Relaxed point defects in BaRu2Ge2 (Fddd)

Each is one defect in a periodic cell, named by the atoms that it adds and removes. Nearby atoms may have rearranged, and its site needn't be the most stable one. Unless it was free, the lattice is the bulk crystal's, which may come from another functional.

One interstitial H atom (Ba8Ge16HRu16), relaxed in r2SCAN with the lattice free:
41
Lattice="-6.5025 5.287 6.2887 6.5025 -5.2869 6.2887 6.516 5.3029 6.2887" pbc="T T T"
Ba 0.819 1.321 1.595
Ba 2.423 -1.337 4.695
Ge 2.442 2.081 4.736
Ba -0.813 3.957 4.71
Ru 5.689 -1.33 6.345
Ru 0.805 1.312 6.311
Ru -4.06 3.959 6.285
Ru 2.433 3.954 6.285
Ge 3.887 -2.17 7.803
Ge 7.492 -0.49 7.803
Ge 0.79 -0.55 7.872
Ba 4.057 1.306 7.883
Ge 0.803 3.179 7.873
Ge 7.325 3.206 7.864
Ge -2.429 4.735 7.873
Ge 4.067 4.724 7.864
Ba 0.794 6.596 7.877
H 5.689 -1.33 8.004
Ru 0.808 1.313 9.435
Ru 7.322 1.329 9.416
Ru 5.696 3.965 9.45
Ru -2.434 6.6 9.435
Ru 4.07 6.601 9.416
Ru 2.416 -1.323 9.464
Ru 8.963 -1.338 9.464
Ru -0.813 3.957 9.484
Ge 2.434 0.545 11.025
Ge 8.925 0.536 11.014
Ge -0.813 2.088 11.025
Ge 5.695 2.095 11.009
Ba 2.453 3.963 10.984
Ge -0.814 5.826 11.025
Ge 5.698 5.834 11.009
Ge 2.468 7.394 11.014
Ba -0.806 9.252 11.004
Ru 4.072 1.315 12.599
Ru 10.567 1.295 12.583
Ru 5.696 3.965 12.566
Ru 0.826 6.635 12.583
Ge 4.086 3.177 14.161
Ba 4.096 6.62 14.165
